Relaxed structures: Im-3m Ta(110) on Cmcm BaZnOS(010)

16 cells of Ta(110) on 5 of BaZnOS(010), with [2-2-1] along [201]; the film is strained by +0.7% and −3.1% in the plane and +1.6% along its normal. The learned potential PET-MAD placed the film on the substrate, for up to three pairs of terminations. DFT then relaxed up to 6 Å on each side of the interface, with the rest of the substrate held and the rest of the film rigid, and the same atoms of each slab alone.

The interface (Ba30O30S30Ta80Zn30), relaxed in r2SCAN+rVV10:
200
Lattice="-7.8639 6.0943 0 -3.932 -12.1887 0 0 0 43.2" pbc="T T F"
S -9.831 -4.57 6.965
S -5.899 -4.57 6.965
S -1.967 -4.57 6.965
S -5.899 1.525 6.965
S -1.967 1.525 6.965
Zn -3.934 -10.667 8.133
Ba -5.896 -7.621 8.133
Zn -7.866 -4.573 8.133
Zn -3.934 -4.573 8.133
Ba -9.829 -1.527 8.133
Ba -5.896 -1.527 8.133
Ba -1.965 -1.527 8.133
Zn -7.866 1.521 8.133
Zn -3.934 1.521 8.133
Ba -5.896 4.568 8.133
O -7.868 -9.116 9.427
O -3.936 -9.116 9.427
O -7.867 -6.131 9.416
O -3.935 -6.131 9.416
O -7.868 -3.021 9.427
O -3.936 -3.021 9.427
O -7.867 -0.036 9.416
O -3.935 -0.036 9.416
O -7.868 3.073 9.427
O -7.867 6.058 9.416
Zn -7.864 -7.619 10.715
Zn -3.932 -7.619 10.715
Zn -7.864 -1.524 10.715
Zn -3.932 -1.524 10.715
Zn -7.864 4.57 10.715
Ba -5.894 -10.663 10.771
Ba -9.826 -4.569 10.771
Ba -5.894 -4.569 10.771
Ba -1.962 -4.569 10.771
Ba -5.894 1.526 10.771
S -5.898 -7.618 11.91
S -9.83 -1.524 11.91
S -5.898 -1.524 11.91
S -1.966 -1.524 11.91
S -5.898 4.571 11.91
S -3.932 -10.665 13.363
S -7.864 -4.571 13.363
S -3.932 -4.571 13.363
S -7.864 1.524 13.363
S -3.932 1.524 13.363
Ba -7.864 -7.618 14.475
Ba -3.932 -7.618 14.475
Ba -7.864 -1.524 14.475
Ba -3.932 -1.524 14.475
Ba -7.864 4.571 14.475
Zn -9.83 -4.571 14.582
Zn -5.898 -4.571 14.582
Zn -1.966 -4.571 14.582
Zn -5.898 1.524 14.582
Zn -1.966 1.524 14.582
O -5.898 -9.142 15.846
O -9.83 -6.094 15.846
O -5.898 -6.094 15.846
O -1.966 -6.094 15.846
O -9.83 -3.047 15.846
O -5.898 -3.047 15.846
O -1.966 -3.047 15.846
O -5.898 0 15.846
O -1.966 0 15.846
O -5.898 3.047 15.846
Zn -5.898 -7.618 17.11
Zn -9.83 -1.524 17.11
Zn -5.898 -1.524 17.11
Zn -1.966 -1.524 17.11
Zn -5.898 4.571 17.11
Ba -3.932 -10.665 17.217
Ba -7.864 -4.571 17.217
Ba -3.932 -4.571 17.217
Ba -7.864 1.524 17.217
Ba -3.932 1.524 17.217
S -7.864 -7.618 18.329
S -3.932 -7.618 18.329
S -7.864 -1.524 18.329
S -3.932 -1.524 18.329
S -7.864 4.571 18.329
S -1.989 -4.597 19.74
S -5.859 -10.694 19.77
S -5.887 1.5 19.752
S -9.775 -4.547 19.858
S -5.951 -4.508 19.901
Ba -5.93 -7.62 20.772
Ba -1.931 -1.572 20.805
Zn -3.921 1.476 20.944
Ba -5.9 4.525 20.865
Zn -3.895 -10.724 21.005
Zn -3.911 -4.599 21.013
Ba -5.981 -1.542 21.037
Zn -7.877 1.512 20.952
Ba -9.758 -1.517 21.061
Zn -7.89 -4.55 21.214
O -7.879 -0.006 22.146
O -4.035 -6.209 22.175
O -3.863 -0.091 22.184
O -3.923 3.011 22.193
O -3.959 -9.201 22.272
O -7.914 -6.195 22.317
O -3.74 -3.107 22.339
O -7.888 3.057 22.254
O -7.818 6.019 22.279
O -7.867 -3.119 22.656
Zn -4.228 -7.727 23.446
Ba -5.929 -10.629 23.493
Zn -7.943 -7.725 23.504
Zn -3.624 -1.542 23.49
Ba -5.943 1.198 23.505
Ba -5.804 -4.681 23.61
Ba -1.828 -4.623 23.591
Zn -7.795 4.517 23.564
Ba -9.904 -4.679 23.708
Zn -7.878 -2.205 24.572
S -5.852 3.971 24.886
S -6.182 -7.757 25.018
S -5.332 -1.638 24.957
S -1.771 -1.129 25.03
S -2.885 -7.109 25.087
Ta -4.252 -8.575 26.783
Ta -8.688 -6.939 26.827
Ta -3.994 -0.097 26.768
Ta -7.505 4.475 26.793
Ta -6.987 -9.386 26.872
Ta -5.976 -6.143 26.95
Ta -3.269 -5.453 26.911
Ta -7.722 -4.017 26.92
Ta -5.024 -3.256 26.876
Ta -2.34 -2.595 26.941
Ta -9.303 -1.761 26.879
Ta -6.714 -0.786 26.863
Ta -1.285 0.657 26.889
Ta -5.784 2.157 26.867
Ta -10.401 -4.713 27.034
Ta -8.42 1.38 27.003
Ta -4.759 -10.033 29.223
Ta -6.484 -7.784 29.206
Ta -3.777 -7.028 29.201
Ta -10.918 -6.252 29.222
Ta -7.199 -2.424 29.218
Ta -4.498 -1.652 29.191
Ta -1.818 -0.906 29.211
Ta -8.922 -0.156 29.245
Ta -6.23 0.634 29.249
Ta -3.528 1.36 29.213
Ta -7.956 2.92 29.23
Ta -5.238 3.669 29.181
Ta -8.173 -5.498 29.252
Ta -5.482 -4.71 29.284
Ta -2.796 -3.977 29.289
Ta -9.887 -3.209 29.259
Ta -6.965 -9.29 31.569
Ta -4.262 -8.528 31.569
Ta -8.686 -7.005 31.569
Ta -5.982 -6.243 31.569
Ta -3.279 -5.481 31.569
Ta -10.406 -4.719 31.569
Ta -7.703 -3.958 31.569
Ta -4.999 -3.196 31.569
Ta -2.296 -2.434 31.569
Ta -9.423 -1.672 31.569
Ta -6.72 -0.91 31.569
Ta -4.016 -0.149 31.569
Ta -1.313 0.613 31.569
Ta -8.44 1.375 31.569
Ta -5.737 2.137 31.569
Ta -7.457 4.422 31.569
Ta -4.753 -10.053 33.96
Ta -6.473 -7.767 33.96
Ta -3.77 -7.006 33.96
Ta -10.897 -6.244 33.96
Ta -8.193 -5.482 33.96
Ta -5.49 -4.72 33.96
Ta -2.787 -3.959 33.96
Ta -9.914 -3.197 33.96
Ta -7.21 -2.435 33.96
Ta -4.507 -1.673 33.96
Ta -1.804 -0.911 33.96
Ta -8.931 -0.149 33.96
Ta -6.227 0.612 33.96
Ta -3.524 1.374 33.96
Ta -7.948 2.898 33.96
Ta -5.244 3.659 33.96
Ta -6.963 -9.293 36.207
Ta -4.26 -8.531 36.207
Ta -8.684 -7.007 36.207
Ta -5.98 -6.245 36.207
Ta -3.277 -5.484 36.207
Ta -10.404 -4.722 36.207
Ta -7.701 -3.96 36.207
Ta -4.997 -3.198 36.207
Ta -2.294 -2.437 36.207
Ta -9.421 -1.675 36.207
Ta -6.718 -0.913 36.207
Ta -4.014 -0.151 36.207
Ta -1.311 0.611 36.207
Ta -8.438 1.372 36.207
Ta -5.735 2.134 36.207
Ta -7.455 4.42 36.207

The strained slab of Im-3m Ta(110) alone (Ta80), relaxed in r2SCAN+rVV10:
80
Lattice="-7.8639 6.0943 0 -3.932 -12.1887 0 0 0 22.4" pbc="T T F"
Ta -6.947 -9.285 6.563
Ta -4.244 -8.523 6.563
Ta -8.668 -7 6.563
Ta -5.964 -6.238 6.563
Ta -3.261 -5.476 6.563
Ta -10.387 -4.714 6.563
Ta -7.685 -3.952 6.563
Ta -4.98 -3.191 6.563
Ta -2.278 -2.429 6.563
Ta -9.404 -1.667 6.563
Ta -6.701 -0.905 6.563
Ta -3.997 -0.144 6.563
Ta -1.295 0.619 6.563
Ta -8.421 1.38 6.563
Ta -5.719 2.142 6.563
Ta -7.438 4.427 6.563
Ta -4.736 -10.047 8.844
Ta -6.455 -7.762 8.844
Ta -3.753 -7 8.844
Ta -10.879 -6.238 8.844
Ta -8.176 -5.476 8.844
Ta -5.472 -4.715 8.844
Ta -2.77 -3.953 8.844
Ta -9.896 -3.191 8.844
Ta -7.193 -2.429 8.844
Ta -4.489 -1.667 8.844
Ta -1.786 -0.905 8.844
Ta -8.913 -0.144 8.844
Ta -6.21 0.618 8.844
Ta -3.506 1.38 8.844
Ta -7.93 2.903 8.844
Ta -5.227 3.665 8.844
Ta -6.947 -9.285 11.202
Ta -4.243 -8.524 11.202
Ta -8.667 -7 11.202
Ta -5.963 -6.238 11.202
Ta -3.26 -5.476 11.202
Ta -10.387 -4.715 11.202
Ta -7.684 -3.953 11.202
Ta -4.98 -3.191 11.202
Ta -2.277 -2.429 11.202
Ta -9.404 -1.667 11.202
Ta -6.701 -0.906 11.202
Ta -3.997 -0.144 11.202
Ta -1.294 0.618 11.202
Ta -8.421 1.38 11.202
Ta -5.718 2.142 11.202
Ta -7.438 4.427 11.202
Ta -4.734 -10.048 13.592
Ta -6.454 -7.763 13.592
Ta -3.751 -7.001 13.592
Ta -10.878 -6.239 13.592
Ta -8.174 -5.477 13.592
Ta -5.471 -4.716 13.592
Ta -2.768 -3.954 13.592
Ta -9.895 -3.192 13.592
Ta -7.191 -2.43 13.592
Ta -4.488 -1.668 13.592
Ta -1.785 -0.907 13.592
Ta -8.912 -0.145 13.592
Ta -6.208 0.617 13.592
Ta -3.505 1.379 13.592
Ta -7.929 2.902 13.592
Ta -5.226 3.664 13.592
Ta -6.944 -9.288 15.84
Ta -4.241 -8.526 15.84
Ta -8.665 -7.002 15.84
Ta -5.961 -6.241 15.84
Ta -3.258 -5.479 15.84
Ta -10.385 -4.717 15.84
Ta -7.682 -3.955 15.84
Ta -4.979 -3.193 15.84
Ta -2.275 -2.432 15.84
Ta -9.402 -1.67 15.84
Ta -6.699 -0.908 15.84
Ta -3.995 -0.146 15.84
Ta -1.292 0.615 15.84
Ta -8.419 1.377 15.84
Ta -5.716 2.139 15.84
Ta -7.436 4.425 15.84
